Relaxed structures from a DFT study of these cases:
- MoO2Cl2 adsorbed on a full inhibitor layer of benzotriazole (bound by benzotriazole + OH* → C6H4N3* + H2O; 3.6 per nm²) on amorphous Al2O3 with 7.2 OH per nm²
- the reaction O-H* + MoO2Cl2 → O-MoO2Cl* + HCl at a full inhibitor layer of benzotriazole (bound by benzotriazole + OH* → C6H4N3* + H2O; 3.6 per nm²) on amorphous Al2O3 with 7.2 OH per nm²
- the reaction [C6H4N3]* + MoO2Cl2 → Cl* + [C6H4N3]MoO2Cl at a full inhibitor layer of benzotriazole (bound by benzotriazole + OH* → C6H4N3* + H2O; 3.6 per nm²) on amorphous Al2O3 with 7.2 OH per nm²
- MoO2Cl2 adsorbed on a full inhibitor layer of benzotriazole (bound by benzotriazole + OH* → C6H4N3* + H2O; 3.6 per nm²), less one molecule per cell, on amorphous Al2O3 with 7.2 OH per nm²
- the reaction O-H* + MoO2Cl2 → O-MoO2Cl* + HCl at a full inhibitor layer of benzotriazole (bound by benzotriazole + OH* → C6H4N3* + H2O; 3.6 per nm²), less one molecule per cell, on amorphous Al2O3 with 7.2 OH per nm²
- the reaction [C6H4N3]* + MoO2Cl2 → Cl* + [C6H4N3]MoO2Cl at a full inhibitor layer of benzotriazole (bound by benzotriazole + OH* → C6H4N3* + H2O; 3.6 per nm²), less one molecule per cell, on amorphous Al2O3 with 7.2 OH per nm²

They can include metastable forms and reference structures, such as a clean host or a free molecule. Learned potentials proposed many of the starting structures, and made any amorphous part.

A slab (Al36C24Cl2H26MoN12O59), relaxed in r2SCAN+rVV10 with the first 52 atoms held:
160
Lattice="10.3634 0 0 -0.0736 10.699 0 0 0 30" pbc="T T F"
H 0.559 4.656 6
H 9.607 0.713 6.199
H 5.632 10.403 6.731
O 0.467 5.129 6.829
O 9.748 10.666 6.761
H 9.216 6.821 7.071
O 5.081 10.394 7.52
H 5.85 3.325 7.611
H 1.074 0.032 7.696
O 8.667 6.339 7.703
O 9.895 2.857 7.856
O 7.309 9.059 7.923
O 7.394 1.112 8.008
O 5.21 2.731 8.013
O 2.407 3.369 8.13
Al 9.449 4.684 8.081
Al 1.776 5.05 8.104
O 2.843 6.349 8.106
Al 8.641 10.293 8.097
O 1.708 0.529 8.281
Al 1.059 2.227 8.485
Al 5.694 1.061 8.626
O 7.882 4.029 8.639
O 9.609 8.793 8.656
Al 8.473 2.212 8.85
Al 5.698 9.097 8.78
Al 8.071 7.672 8.858
O 3.776 9.044 9.201
Al 3.864 3.176 9.336
O 0.419 4.942 9.326
O 9.387 0.712 9.424
Al 3.141 7.388 9.432
O 4.031 1.361 9.509
O 6.329 7.542 9.528
Al 2.936 10.63 9.5
O 5.972 10.427 9.972
Al 6.879 4.149 10.114
O 0.801 2.328 10.245
O 5.134 4.168 10.174
Al 10.305 8.272 10.16
O 1.593 7.613 10.329
O 9.011 7.104 10.36
O 7.605 2.534 10.503
O 2.728 4.054 10.619
Al 0.226 0.58 10.739
O 4.096 6.629 10.674
Al 0.954 4.024 10.781
O 1.936 10.629 10.955
O 7.274 5.504 11.122
Al 5.875 6.843 11.183
O 9.971 9.604 11.252
Al 4.009 4.947 11.604
Al 8.879 5.938 11.692
Al 5.926 10.141 11.673
O 10.073 4.59 11.946
Al 8.09 1.795 12.081
Al 1.964 7.293 12.098
O 9.823 1.326 12.22
O 6.378 8.407 12.154
O 7.1 0.442 12.497
O 2.459 5.657 12.548
O 5.228 5.963 12.615
O 4.42 10.481 12.62
O 0.249 7.491 12.715
Al 2.534 10.373 12.683
O 4.484 3.589 12.79
Al 10.051 9.194 12.912
O 2.727 8.522 13.117
O 7.621 3.101 13.153
O 2.332 1.404 13.274
O 8.635 5.989 13.504
O 0.876 10.226 13.576
Al 6.017 3.288 13.744
Al 0.442 1.226 13.797
Al 3.519 2.517 13.774
Al 9.742 4.398 13.786
Al 7.04 8.431 13.812
O 8.783 8.758 14.061
Al 5.182 0.093 14.268
O 0.229 2.929 14.3
Al 2.282 5.364 14.273
Al 5.142 6.098 14.319
O 5.063 1.851 14.431
O 0.595 5.559 14.538
Al 9.982 7.072 14.487
O 6.541 9.857 14.741
O 9.188 0.957 14.818
H 1.655 3.319 14.836
O 2.605 3.693 14.781
O 6.499 7.096 14.796
O 6.055 4.666 14.875
O 3.499 6.521 14.862
Al 2.813 8.283 15.001
Al 7.643 5.605 15.082
O 3.842 9.825 15.144
O 8.718 4.192 15.309
O 0.976 8.083 15.268
Al 8.071 10.434 15.465
Al 9.297 2.567 15.669
O 8.88 6.69 15.91
H 0.681 8.624 16.02
H 4.031 9.885 16.127
N 1.195 1.244 16.156
N 7.132 1.032 16.556
H 8.708 7.328 16.616
N 7.753 2.193 16.825
N 1.871 0.467 16.946
N 5.881 1.009 16.924
N 0.347 2.06 16.852
H 0.908 6.128 17.025
N 3.049 8.121 16.957
Cl 9.04 9.482 17.163
C 6.829 2.982 17.424
C 5.634 2.232 17.47
N 4.046 8.826 17.534
C 6.9 4.298 17.898
H 7.828 4.858 17.901
C 1.506 6.339 17.903
C 2.542 7.284 17.907
H 3.528 2.232 17.98
C 4.448 2.801 17.95
C 1.475 0.747 18.227
C 0.492 1.756 18.165
C 4.511 4.11 18.375
C 5.721 4.844 18.361
H 3.616 4.594 18.743
H 5.708 5.868 18.719
O 8.376 6.884 18.733
N 4.222 8.502 18.783
H 0.461 4.95 19.134
C 1.255 5.686 19.095
C 3.295 7.535 19.075
C 10.218 2.232 19.316
H 9.449 2.996 19.275
C 1.872 0.196 19.45
H 7.795 0.949 19.533
H 2.569 10.136 19.503
C 6.972 0.763 20.211
C 1.997 5.946 20.265
C 3.025 6.867 20.275
H 6.329 2.789 20.359
Mo 8.37 7.317 20.365
C 0.242 1.667 20.515
N 7.191 8.975 20.461
C 1.237 0.668 20.581
C 6.152 1.769 20.678
O 9.877 7.955 20.739
C 6.612 10.178 20.67
H 1.744 5.411 21.173
H 3.6 7.079 21.168
N 6.517 8.069 21.202
H 10.13 1.997 21.431
H 1.497 0.255 21.548
Cl 8.25 5.333 21.491
C 5.072 1.512 21.553
C 5.546 9.91 21.569
H 4.453 2.344 21.867
N 5.544 8.578 21.887
C 4.787 0.243 22.011
H 3.964 0.045 22.685

A slab (Al36C18ClH22N9O57), relaxed in r2SCAN+rVV10 with the first 52 atoms held:
143
Lattice="10.3634 0 0 -0.0736 10.699 0 0 0 30" pbc="T T F"
H 0.559 4.656 6
H 9.607 0.713 6.199
H 5.632 10.403 6.731
O 0.467 5.129 6.829
O 9.748 10.666 6.761
H 9.216 6.821 7.071
O 5.081 10.394 7.52
H 5.85 3.325 7.611
H 1.074 0.032 7.696
O 8.667 6.339 7.703
O 9.895 2.857 7.856
O 7.309 9.059 7.923
O 7.394 1.112 8.008
O 5.21 2.731 8.013
O 2.407 3.369 8.13
Al 9.449 4.684 8.081
Al 1.776 5.05 8.104
O 2.843 6.349 8.106
Al 8.641 10.293 8.097
O 1.708 0.529 8.281
Al 1.059 2.227 8.485
Al 5.694 1.061 8.626
O 7.882 4.029 8.639
O 9.609 8.793 8.656
Al 8.473 2.212 8.85
Al 5.698 9.097 8.78
Al 8.071 7.672 8.858
O 3.776 9.044 9.201
Al 3.864 3.176 9.336
O 0.419 4.942 9.326
O 9.387 0.712 9.424
Al 3.141 7.388 9.432
O 4.031 1.361 9.509
O 6.329 7.542 9.528
Al 2.936 10.63 9.5
O 5.972 10.427 9.972
Al 6.879 4.149 10.114
O 0.801 2.328 10.245
O 5.134 4.168 10.174
Al 10.305 8.272 10.16
O 1.593 7.613 10.329
O 9.011 7.104 10.36
O 7.605 2.534 10.503
O 2.728 4.054 10.619
Al 0.226 0.58 10.739
O 4.096 6.629 10.674
Al 0.954 4.024 10.781
O 1.936 10.629 10.955
O 7.274 5.504 11.122
Al 5.875 6.843 11.183
O 9.971 9.604 11.252
Al 4.009 4.947 11.604
Al 8.882 5.932 11.684
Al 5.909 10.137 11.664
O 10.085 4.593 11.946
Al 8.035 1.802 12.081
Al 1.989 7.287 12.103
O 9.767 1.328 12.195
O 6.37 8.425 12.165
O 7.052 0.446 12.533
O 2.484 5.656 12.574
O 5.232 5.966 12.619
O 4.412 10.512 12.595
O 0.281 7.5 12.711
Al 2.541 10.417 12.689
O 4.516 3.55 12.754
Al 10.077 9.192 12.913
O 2.725 8.563 13.097
O 7.601 3.072 13.187
O 2.331 1.446 13.33
O 8.664 6.012 13.481
O 0.869 10.28 13.556
Al 0.407 1.28 13.691
Al 3.513 2.595 13.844
Al 6.003 3.303 13.776
Al 9.814 4.431 13.794
Al 7.058 8.485 13.819
O 8.804 8.753 14.047
Al 5.223 0.145 14.211
O 0.205 2.919 14.294
Al 2.332 5.333 14.321
Al 5.144 6.125 14.325
O 5.075 1.872 14.499
O 0.635 5.585 14.55
Al 10.001 7.079 14.468
O 6.514 7.133 14.78
O 6.57 9.912 14.787
O 2.846 3.799 14.9
O 6.078 4.704 14.884
O 3.513 6.602 14.863
O 9.332 0.929 14.979
Al 7.661 5.64 15.038
Al 2.827 8.323 14.96
O 3.845 9.898 15.111
O 0.977 8.124 15.235
O 8.752 4.257 15.282
Al 9.331 2.637 15.645
Al 8.073 10.492 15.57
H 2.006 3.095 15.897
O 8.892 6.713 15.913
H 0.697 8.549 16.058
H 4.009 9.967 16.108
H 8.643 7.488 16.441
N 7.2 1.103 16.687
N 1.594 2.495 16.723
N 7.791 2.307 16.752
N 2.98 8.263 16.936
H 1.162 5.977 16.956
N 0.301 2.51 17.099
Cl 8.93 9.378 17.234
N 6.119 1.013 17.409
N 2.394 1.824 17.483
N 3.818 9.13 17.547
C 7.036 3.063 17.58
H 8.033 4.991 17.746
C 1.683 6.285 17.856
C 2.557 7.38 17.886
C 5.976 2.232 18.004
C 7.182 4.382 18.033
C 0.281 1.78 18.256
C 1.607 1.332 18.475
N 3.97 8.872 18.809
C 5.017 2.71 18.908
C 6.207 4.842 18.891
H 8.609 1.798 19.042
H 0.8 4.773 19.072
C 1.475 5.621 19.05
C 3.193 7.778 19.081
C 9.626 1.456 19.163
H 4.217 2.076 19.254
C 5.142 4.016 19.323
H 6.259 5.859 19.261
C 1.948 0.516 19.561
H 2.955 0.138 19.683
H 4.408 4.434 20.001
C 9.979 0.667 20.234
C 2.105 6.021 20.248
C 2.969 7.098 20.282
C 0.931 0.19 20.427
H 9.214 0.392 20.95
H 1.899 5.469 21.157
H 3.456 7.412 21.197
H 1.064 10.251 21.278

A molecule (C6ClH4MoN3O2), relaxed in r2SCAN+rVV10:
17
C6ClH4MoN3O2
C 0.06 2.243 0.507
C -1.158 2.138 1.2
C -1.84 0.937 1.285
C -1.263 -0.161 0.655
N -1.699 -1.47 0.556
N -0.867 -2.144 -0.128
N 0.2 -1.31 -0.518
C -0.047 -0.048 -0.033
C 0.644 1.155 -0.122
H 0.557 3.204 0.465
H -1.568 3.02 1.675
H -2.78 0.844 1.814
H 1.582 1.24 -0.656
Mo 1.657 -2.18 -1.536
O 2.543 -0.927 -2.221
O 1.013 -3.124 -2.766
Cl 2.968 -3.416 -0.178

A slab (Al36C18Cl2H23MoN9O60), relaxed in r2SCAN+rVV10 with the first 52 atoms held:
149
Lattice="10.3634 0 0 -0.0736 10.699 0 0 0 32.5" pbc="T T F"
H 0.559 4.656 6
H 9.607 0.713 6.199
H 5.632 10.403 6.731
O 0.467 5.129 6.829
O 9.748 10.666 6.761
H 9.216 6.821 7.071
O 5.081 10.394 7.52
H 5.85 3.325 7.611
H 1.074 0.032 7.696
O 8.667 6.339 7.703
O 9.895 2.857 7.856
O 7.309 9.059 7.923
O 7.394 1.112 8.008
O 5.21 2.731 8.013
O 2.407 3.369 8.13
Al 9.449 4.684 8.081
Al 1.776 5.05 8.104
O 2.843 6.349 8.106
Al 8.641 10.293 8.097
O 1.708 0.529 8.281
Al 1.059 2.227 8.485
Al 5.694 1.061 8.626
O 7.882 4.029 8.639
O 9.609 8.793 8.656
Al 8.473 2.212 8.85
Al 5.698 9.097 8.78
Al 8.071 7.672 8.858
O 3.776 9.044 9.201
Al 3.864 3.176 9.336
O 0.419 4.942 9.326
O 9.387 0.712 9.424
Al 3.141 7.388 9.432
O 4.031 1.361 9.509
O 6.329 7.542 9.528
Al 2.936 10.63 9.5
O 5.972 10.427 9.972
Al 6.879 4.149 10.114
O 0.801 2.328 10.245
O 5.134 4.168 10.174
Al 10.305 8.272 10.16
O 1.593 7.613 10.329
O 9.011 7.104 10.36
O 7.605 2.534 10.503
O 2.728 4.054 10.619
Al 0.226 0.58 10.739
O 4.096 6.629 10.674
Al 0.954 4.024 10.781
O 1.936 10.629 10.955
O 7.274 5.504 11.122
Al 5.875 6.843 11.183
O 9.971 9.604 11.252
Al 4.009 4.947 11.604
Al 5.883 10.135 11.648
Al 8.887 5.926 11.689
O 10.091 4.588 11.953
Al 8.011 1.815 12.098
Al 2 7.285 12.096
O 6.38 8.444 12.148
O 9.737 1.312 12.196
O 6.923 0.519 12.577
O 2.497 5.662 12.585
O 5.228 5.974 12.621
O 4.395 10.524 12.56
O 0.29 7.489 12.702
Al 2.549 10.44 12.683
O 4.529 3.558 12.76
Al 10.11 9.185 12.907
O 2.725 8.573 13.079
O 7.614 3.098 13.202
O 2.329 1.467 13.328
O 8.678 5.994 13.492
O 0.885 10.289 13.551
Al 0.393 1.281 13.695
Al 6.013 3.333 13.797
Al 9.799 4.429 13.818
Al 7.075 8.491 13.803
Al 3.525 2.601 13.854
O 8.822 8.766 14.019
Al 5.352 0.194 14.109
O 0.187 2.918 14.305
Al 2.341 5.346 14.332
Al 5.151 6.141 14.331
O 5.095 1.887 14.508
Al 10.015 7.076 14.462
O 0.642 5.583 14.562
O 6.538 7.134 14.731
O 6.623 9.912 14.775
O 2.862 3.814 14.904
O 6.083 4.726 14.912
O 3.515 6.639 14.882
Al 2.83 8.361 14.926
O 9.348 0.907 14.969
O 3.916 9.893 15.046
Al 7.679 5.665 15.078
O 0.983 8.151 15.225
O 8.743 4.249 15.337
Al 8.191 10.358 15.573
Al 9.316 2.606 15.663
H 2.005 3.1 15.892
O 8.919 6.764 15.905
H 0.613 8.674 15.955
H 4.109 10 16.008
H 8.715 7.606 16.375
N 1.615 2.48 16.706
O 8.968 9.282 16.714
N 7.325 0.918 16.786
N 7.819 2.168 16.812
H 0.938 6.218 16.959
N 2.951 8.335 16.973
N 0.326 2.449 17.097
N 2.445 1.809 17.438
N 3.896 9.061 17.537
N 6.292 0.757 17.573
H 8.776 9.428 17.65
C 7.072 2.863 17.702
Cl 6.433 7.483 17.713
C 1.543 6.401 17.838
H 7.987 4.831 17.887
C 2.506 7.416 17.893
C 0.341 1.683 18.231
C 6.091 1.964 18.174
C 7.202 4.159 18.215
C 1.682 1.267 18.421
N 4.112 8.676 18.774
H 0.638 4.85 18.982
C 1.378 5.643 18.98
C 9.71 1.308 19.146
H 8.683 1.626 19.058
C 5.154 2.369 19.134
C 3.259 7.64 19.059
C 6.303 4.518 19.194
C 2.056 0.434 19.483
H 4.384 1.703 19.48
O 7.686 9.524 19.462
H 3.075 0.096 19.604
C 5.283 3.643 19.631
H 6.377 5.495 19.65
Mo 6.181 8.766 19.657
C 2.133 5.874 20.148
C 10.102 0.513 20.2
C 3.085 6.87 20.212
C 1.068 0.067 20.363
H 4.592 3.992 20.389
O 6.379 7.522 20.771
H 9.355 0.206 20.92
H 1.956 5.251 21.016
H 3.674 7.046 21.104
Cl 5.157 10.309 21.063
H 1.237 10.126 21.203

A slab (Al36C18Cl2H23MoN9O60), relaxed in r2SCAN+rVV10 with the first 52 atoms held:
149
Lattice="10.3634 0 0 -0.0736 10.699 0 0 0 32.5" pbc="T T F"
H 0.559 4.656 6
H 9.607 0.713 6.199
H 5.632 10.403 6.731
O 0.467 5.129 6.829
O 9.748 10.666 6.761
H 9.216 6.821 7.071
O 5.081 10.394 7.52
H 5.85 3.325 7.611
H 1.074 0.032 7.696
O 8.667 6.339 7.703
O 9.895 2.857 7.856
O 7.309 9.059 7.923
O 7.394 1.112 8.008
O 5.21 2.731 8.013
O 2.407 3.369 8.13
Al 9.449 4.684 8.081
Al 1.776 5.05 8.104
O 2.843 6.349 8.106
Al 8.641 10.293 8.097
O 1.708 0.529 8.281
Al 1.059 2.227 8.485
Al 5.694 1.061 8.626
O 7.882 4.029 8.639
O 9.609 8.793 8.656
Al 8.473 2.212 8.85
Al 5.698 9.097 8.78
Al 8.071 7.672 8.858
O 3.776 9.044 9.201
Al 3.864 3.176 9.336
O 0.419 4.942 9.326
O 9.387 0.712 9.424
Al 3.141 7.388 9.432
O 4.031 1.361 9.509
O 6.329 7.542 9.528
Al 2.936 10.63 9.5
O 5.972 10.427 9.972
Al 6.879 4.149 10.114
O 0.801 2.328 10.245
O 5.134 4.168 10.174
Al 10.305 8.272 10.16
O 1.593 7.613 10.329
O 9.011 7.104 10.36
O 7.605 2.534 10.503
O 2.728 4.054 10.619
Al 0.226 0.58 10.739
O 4.096 6.629 10.674
Al 0.954 4.024 10.781
O 1.936 10.629 10.955
O 7.274 5.504 11.122
Al 5.875 6.843 11.183
O 9.971 9.604 11.252
Al 4.009 4.947 11.604
Al 5.869 10.125 11.648
Al 8.888 5.927 11.692
O 10.089 4.579 11.954
Al 7.998 1.813 12.1
Al 2.002 7.286 12.088
O 9.723 1.303 12.212
O 6.369 8.447 12.179
O 6.888 0.529 12.583
O 2.492 5.661 12.564
O 5.237 5.969 12.619
O 4.378 10.526 12.552
O 0.298 7.475 12.685
Al 2.535 10.435 12.684
O 4.513 3.556 12.761
Al 10.102 9.168 12.9
O 2.721 8.574 13.076
O 7.601 3.093 13.203
O 2.319 1.453 13.345
O 8.666 5.981 13.489
O 0.864 10.281 13.556
Al 0.375 1.266 13.717
Al 6 3.334 13.792
Al 9.802 4.421 13.817
Al 7.079 8.506 13.845
Al 3.504 2.603 13.86
O 8.83 8.681 13.98
Al 5.353 0.213 14.081
O 0.193 2.904 14.324
Al 2.334 5.356 14.306
Al 5.16 6.14 14.326
Al 9.993 7.084 14.447
O 5.077 1.893 14.513
O 0.637 5.591 14.555
O 3.522 6.62 14.845
O 6.519 7.151 14.787
O 6.622 9.957 14.793
O 2.853 3.831 14.891
O 6.089 4.726 14.904
Al 2.85 8.335 14.92
O 9.326 0.906 15.058
Al 7.681 5.664 15.078
O 3.952 9.853 15.051
O 0.997 8.152 15.216
O 8.761 4.259 15.329
Al 9.353 2.625 15.7
Al 8.064 10.485 15.719
O 8.902 6.781 15.913
H 1.955 3.439 16.007
H 0.66 8.669 15.96
H 4.23 9.88 15.992
H 8.666 7.658 16.318
O 8.682 9.254 16.776
N 7.242 1.106 16.881
N 7.842 2.31 16.853
N 3.028 8.196 16.94
N 1.525 3.174 16.975
H 0.623 6.508 17.008
N 0.306 2.641 17.17
N 4.116 8.72 17.48
H 8.216 9.188 17.625
N 6.197 1.076 17.67
C 7.15 3.117 17.686
H 8.185 5.034 17.721
C 1.233 6.649 17.887
C 2.401 7.423 17.891
N 2.266 3.285 18.026
C 7.348 4.448 18.082
C 6.103 2.326 18.205
C 0.27 2.362 18.509
N 4.237 8.334 18.728
O 6.836 9.029 18.849
H 8.742 1.362 18.981
C 1.511 2.796 19.039
C 6.441 4.955 18.989
C 5.199 2.859 19.132
H -0.034 5.467 19.123
C 0.872 6.062 19.083
C 3.179 7.534 19.056
C 9.681 1.756 19.342
H 6.548 5.977 19.334
H 4.408 2.245 19.533
C 5.382 4.171 19.502
Mo 5.671 9.294 20.063
H 4.701 4.629 20.209
C 1.641 6.205 20.253
C 2.811 6.935 20.262
C 1.813 2.7 20.403
Cl 3.691 10.576 20.362
C 10.005 1.653 20.678
H 2.757 3.055 20.794
O 5.68 7.956 21.082
C 0.859 2.13 21.209
H 1.301 5.73 21.165
H 3.406 7.061 21.156
Cl 6.836 0.218 21.286
H 9.294 1.183 21.344
H 1.045 2.021 22.27

A slab (Al36C18H23N9O58), relaxed in r2SCAN+rVV10 with the first 52 atoms held:
144
Lattice="10.3634 0 0 -0.0736 10.699 0 0 0 30" pbc="T T F"
H 0.559 4.656 6
H 9.607 0.713 6.199
H 5.632 10.403 6.731
O 0.467 5.129 6.829
O 9.748 10.666 6.761
H 9.216 6.821 7.071
O 5.081 10.394 7.52
H 5.85 3.325 7.611
H 1.074 0.032 7.696
O 8.667 6.339 7.703
O 9.895 2.857 7.856
O 7.309 9.059 7.923
O 7.394 1.112 8.008
O 5.21 2.731 8.013
O 2.407 3.369 8.13
Al 9.449 4.684 8.081
Al 1.776 5.05 8.104
O 2.843 6.349 8.106
Al 8.641 10.293 8.097
O 1.708 0.529 8.281
Al 1.059 2.227 8.485
Al 5.694 1.061 8.626
O 7.882 4.029 8.639
O 9.609 8.793 8.656
Al 8.473 2.212 8.85
Al 5.698 9.097 8.78
Al 8.071 7.672 8.858
O 3.776 9.044 9.201
Al 3.864 3.176 9.336
O 0.419 4.942 9.326
O 9.387 0.712 9.424
Al 3.141 7.388 9.432
O 4.031 1.361 9.509
O 6.329 7.542 9.528
Al 2.936 10.63 9.5
O 5.972 10.427 9.972
Al 6.879 4.149 10.114
O 0.801 2.328 10.245
O 5.134 4.168 10.174
Al 10.305 8.272 10.16
O 1.593 7.613 10.329
O 9.011 7.104 10.36
O 7.605 2.534 10.503
O 2.728 4.054 10.619
Al 0.226 0.58 10.739
O 4.096 6.629 10.674
Al 0.954 4.024 10.781
O 1.936 10.629 10.955
O 7.274 5.504 11.122
Al 5.875 6.843 11.183
O 9.971 9.604 11.252
Al 4.009 4.947 11.604
Al 5.898 10.134 11.647
Al 8.886 5.931 11.692
O 10.089 4.592 11.952
Al 8.015 1.817 12.094
Al 1.989 7.29 12.095
O 6.382 8.432 12.147
O 9.739 1.314 12.192
O 4.403 10.531 12.528
O 6.944 0.516 12.567
O 2.493 5.664 12.584
O 5.231 5.98 12.627
O 0.278 7.486 12.709
Al 2.559 10.426 12.695
O 4.484 3.593 12.808
Al 10.101 9.183 12.911
O 2.734 8.556 13.076
O 7.59 3.109 13.177
O 2.321 1.468 13.318
O 8.667 6.005 13.494
O 0.89 10.28 13.542
Al 0.392 1.27 13.693
Al 6.004 3.334 13.802
Al 9.797 4.413 13.811
Al 7.057 8.473 13.806
Al 3.512 2.577 13.861
O 8.801 8.791 14.03
Al 5.316 0.186 14.108
O 0.202 2.911 14.29
Al 2.331 5.394 14.323
Al 5.153 6.148 14.337
O 5.08 1.891 14.504
Al 10.01 7.059 14.482
O 0.636 5.567 14.562
O 6.585 9.898 14.747
O 6.527 7.137 14.782
O 9.363 0.891 14.948
O 2.828 3.819 14.935
O 6.073 4.725 14.915
O 3.517 6.637 14.897
Al 2.838 8.389 14.943
O 3.827 9.997 14.965
Al 7.68 5.648 15.075
O 0.979 8.125 15.21
O 8.742 4.232 15.31
Al 8.183 10.34 15.503
Al 9.348 2.59 15.667
H 2.187 3.487 15.759
O 8.897 6.751 15.918
H 3.805 10.249 15.949
H 0.67 8.562 16.018
H 8.692 7.61 16.367
N 7.341 0.909 16.705
N 7.798 2.172 16.745
O 8.831 9.224 16.698
N 1.508 3.045 16.947
N 2.913 8.569 16.91
N 0.273 2.513 17.112
H 1.664 5.953 17.19
N 3.353 9.75 17.42
N 6.329 0.694 17.499
C 7.03 2.829 17.646
H 8.726 9.46 17.622
H 7.826 4.848 17.822
N 2.244 2.967 18.01
C 2.438 7.843 17.961
C 6.094 1.882 18.122
C 7.069 4.139 18.14
C 1.842 6.58 18.056
C 0.234 2.041 18.394
H 8.66 1.092 18.749
N 3.207 9.826 18.703
C 1.491 2.347 18.96
C 9.629 1.355 19.144
C 5.143 2.221 19.089
C 6.122 4.457 19.09
C 2.632 8.649 19.103
C 1.468 6.16 19.317
H 4.421 1.482 19.413
H 1.008 5.186 19.432
H 6.101 5.458 19.503
C 5.172 3.516 19.552
C 1.801 2.017 20.285
H 4.441 3.847 20.281
C 9.957 1.021 20.441
C 2.249 8.211 20.374
C 1.669 6.961 20.461
H 2.762 2.266 20.713
H 9.229 0.491 21.044
C 0.84 1.354 21.012
H 2.401 8.835 21.245
H 1.355 6.58 21.425
H 1.04 1.073 22.039

A slab (Al36C18H23N9O58), relaxed in r2SCAN+rVV10 with the first 52 atoms held:
144
Lattice="10.3634 0 0 -0.0736 10.699 0 0 0 30" pbc="T T F"
H 0.559 4.656 6
H 9.607 0.713 6.199
H 5.632 10.403 6.731
O 0.467 5.129 6.829
O 9.748 10.666 6.761
H 9.216 6.821 7.071
O 5.081 10.394 7.52
H 5.85 3.325 7.611
H 1.074 0.032 7.696
O 8.667 6.339 7.703
O 9.895 2.857 7.856
O 7.309 9.059 7.923
O 7.394 1.112 8.008
O 5.21 2.731 8.013
O 2.407 3.369 8.13
Al 9.449 4.684 8.081
Al 1.776 5.05 8.104
O 2.843 6.349 8.106
Al 8.641 10.293 8.097
O 1.708 0.529 8.281
Al 1.059 2.227 8.485
Al 5.694 1.061 8.626
O 7.882 4.029 8.639
O 9.609 8.793 8.656
Al 8.473 2.212 8.85
Al 5.698 9.097 8.78
Al 8.071 7.672 8.858
O 3.776 9.044 9.201
Al 3.864 3.176 9.336
O 0.419 4.942 9.326
O 9.387 0.712 9.424
Al 3.141 7.388 9.432
O 4.031 1.361 9.509
O 6.329 7.542 9.528
Al 2.936 10.63 9.5
O 5.972 10.427 9.972
Al 6.879 4.149 10.114
O 0.801 2.328 10.245
O 5.134 4.168 10.174
Al 10.305 8.272 10.16
O 1.593 7.613 10.329
O 9.011 7.104 10.36
O 7.605 2.534 10.503
O 2.728 4.054 10.619
Al 0.226 0.58 10.739
O 4.096 6.629 10.674
Al 0.954 4.024 10.781
O 1.936 10.629 10.955
O 7.274 5.504 11.122
Al 5.875 6.843 11.183
O 9.971 9.604 11.252
Al 4.009 4.947 11.604
Al 5.897 10.133 11.646
Al 8.886 5.931 11.692
O 10.089 4.591 11.952
Al 8.013 1.817 12.094
Al 1.99 7.29 12.095
O 6.383 8.432 12.148
O 9.738 1.313 12.192
O 4.402 10.532 12.524
O 6.938 0.517 12.57
O 2.494 5.664 12.585
O 5.231 5.98 12.627
O 0.279 7.485 12.709
Al 2.56 10.426 12.695
O 4.483 3.594 12.808
Al 10.102 9.183 12.911
O 2.735 8.556 13.075
O 7.588 3.109 13.176
O 2.321 1.469 13.317
O 8.667 6.004 13.494
O 0.891 10.279 13.542
Al 0.392 1.27 13.693
Al 6.004 3.336 13.801
Al 9.798 4.413 13.812
Al 7.059 8.474 13.807
Al 3.512 2.578 13.861
O 8.803 8.788 14.03
Al 5.321 0.189 14.102
O 0.203 2.91 14.291
Al 2.331 5.396 14.324
Al 5.153 6.149 14.337
O 5.08 1.892 14.503
Al 10.01 7.06 14.482
O 0.636 5.567 14.562
O 6.586 9.899 14.747
O 6.528 7.138 14.783
O 9.362 0.891 14.95
O 2.829 3.82 14.935
O 6.073 4.725 14.915
O 3.518 6.639 14.898
Al 2.84 8.391 14.942
O 3.827 10.001 14.957
Al 7.68 5.648 15.076
O 0.981 8.124 15.21
O 8.742 4.231 15.31
Al 8.181 10.342 15.507
Al 9.35 2.59 15.668
H 2.187 3.492 15.76
O 8.898 6.751 15.919
H 3.798 10.26 15.939
H 0.675 8.558 16.019
H 8.692 7.609 16.367
N 7.34 0.911 16.708
N 7.801 2.173 16.749
O 8.827 9.223 16.7
N 1.505 3.056 16.95
N 2.913 8.58 16.908
N 0.274 2.514 17.112
H 1.694 5.951 17.206
N 3.337 9.77 17.411
N 6.326 0.7 17.5
C 7.034 2.832 17.648
H 8.723 9.457 17.625
H 7.835 4.849 17.824
N 2.238 2.988 18.015
C 2.436 7.859 17.962
C 6.093 1.889 18.121
C 7.075 4.143 18.141
C 1.855 6.59 18.065
C 0.236 2.045 18.396
H 8.669 1.079 18.745
N 3.178 9.858 18.691
C 1.488 2.363 18.964
C 9.634 1.351 19.143
C 5.139 2.232 19.085
C 6.126 4.464 19.087
C 2.611 8.68 19.098
C 1.473 6.18 19.327
H 4.413 1.496 19.407
H 1.024 5.201 19.449
C 5.171 3.527 19.547
H 6.107 5.466 19.499
C 1.797 2.038 20.291
H 4.439 3.861 20.272
C 9.961 1.023 20.442
C 2.22 8.251 20.37
C 1.653 6.996 20.464
H 2.754 2.298 20.722
H 9.237 0.487 21.043
C 0.839 1.368 21.016
H 2.357 8.887 21.235
H 1.334 6.622 21.43
H 1.037 1.092 22.044
